Relaxed crystal structures

Cu2InAlTe4 (I-4), relaxed in HSEsol:
{"group": "I-4", "cell": {"a": 6.089, "c": 12.125}, "sites": [["Cu", "2a", 0, 0, 0], ["Cu", "2c", 0, 0.5, 0.25], ["In", "2b", 0, 0, 0.5], ["Al", "2d", 0, 0.5, 0.75], ["Te", "8g", 0.2318, 0.2379, 0.1301]]}
